Relaxed structures: P-31m CdAs2O6(10-11) on P42/mnm SnO2(100)

2 cells of CdAs2O6(10-11) on 4 of SnO2(100), with [1-210] along [010]; the film is strained by −0.4% and −1.9% in the plane and +1.4% along its normal. The learned potential PET-MAD placed the film on the substrate, for up to three pairs of terminations. DFT then relaxed up to 6 Å on each side of the interface, with the rest of the substrate held and the rest of the film rigid, and the same atoms of each slab alone.

The strained slab of P-31m CdAs2O6(10-11) alone (24 As, 12 Cd and 72 O atoms), relaxed in r2SCAN+rVV10:
108
Lattice="0 4.7519 0 -12.8193 0 0 0 0 32" pbc="T T F"
O -5.609 0.232 6.946
O -9.547 1.612 6.948
O -12.014 2.609 6.944
O -3.134 3.986 6.947
O -12.676 0.287 7.605
As -11.04 1.239 7.618
O -6.263 2.666 7.604
As -4.628 3.618 7.618
Cd -2.068 0.987 7.941
Cd -8.477 3.364 7.941
O -4.095 2.013 8.28
O -10.505 4.385 8.281
As -5.726 1.162 8.463
As -12.137 3.535 8.463
O -7.415 0.543 8.864
O -1.009 2.92 8.864
O -11.217 2.07 9.166
O -4.811 4.447 9.167
O -2.037 0.26 10.104
O -8.449 2.636 10.104
O -5.888 1.793 10.189
O -12.298 4.17 10.188
As -7.538 1.15 10.606
As -1.128 3.525 10.606
O -9.11 0.262 10.898
O -2.701 2.638 10.898
Cd -11.208 1.123 11.229
Cd -4.799 3.499 11.229
O -0.47 2.046 11.427
O -6.879 4.424 11.428
As -2.045 1.151 11.708
As -8.454 3.528 11.707
O -3.728 0.556 12.122
O -10.137 2.933 12.122
O -7.551 2.042 12.23
O -1.141 4.418 12.23
O -11.163 0.268 13.321
O -4.754 2.643 13.321
O -2.171 1.763 13.432
O -8.58 4.139 13.432
As -3.847 1.156 13.847
As -10.257 3.532 13.847
O -5.428 0.266 14.117
O -11.838 2.642 14.117
Cd -7.515 1.153 14.384
Cd -1.105 3.529 14.384
O -9.599 2.037 14.65
O -3.189 4.413 14.65
As -11.18 1.153 14.931
As -4.77 3.529 14.931
O -0.04 0.544 15.344
O -6.45 2.92 15.344
O -3.867 2.042 15.454
O -10.277 4.418 15.454
O -7.479 0.268 16.545
O -1.07 2.643 16.545
O -11.306 1.763 16.656
O -4.896 4.139 16.656
As -0.163 1.156 17.071
As -6.573 3.532 17.071
O -1.744 0.266 17.34
O -8.154 2.642 17.34
Cd -3.831 1.153 17.608
Cd -10.241 3.529 17.608
O -5.915 2.037 17.874
O -12.324 4.413 17.874
As -7.496 1.153 18.155
As -1.086 3.529 18.155
O -9.175 0.544 18.568
O -2.766 2.92 18.568
O -0.183 2.042 18.678
O -6.593 4.418 18.678
O -3.796 0.268 19.769
O -10.205 2.643 19.769
O -7.622 1.763 19.88
O -1.212 4.139 19.88
As -9.303 1.158 20.29
As -2.893 3.534 20.29
O -10.88 0.264 20.576
O -4.47 2.64 20.576
Cd -0.137 1.185 20.778
Cd -6.546 3.561 20.778
O -2.23 2.047 21.095
O -8.64 4.423 21.095
As -3.807 1.158 21.393
As -10.217 3.534 21.393
O -5.455 0.514 21.818
O -11.865 2.89 21.818
O -9.309 2.046 21.899
O -2.9 4.422 21.899
O -0.116 0.241 22.842
O -6.526 2.617 22.842
O -3.923 1.771 23.131
O -10.333 4.147 23.131
As -5.608 1.149 23.542
As -12.018 3.526 23.542
O -7.242 0.3 23.742
O -0.832 2.676 23.742
Cd -9.27 1.313 24.063
Cd -2.86 3.689 24.063
As -0.295 1.066 24.392
O -11.475 2.02 24.398
As -6.705 3.442 24.392
O -5.065 4.396 24.398
O -1.79 0.684 25.062
O -5.72 2.079 25.066
O -8.199 3.06 25.062
O -12.13 4.454 25.066
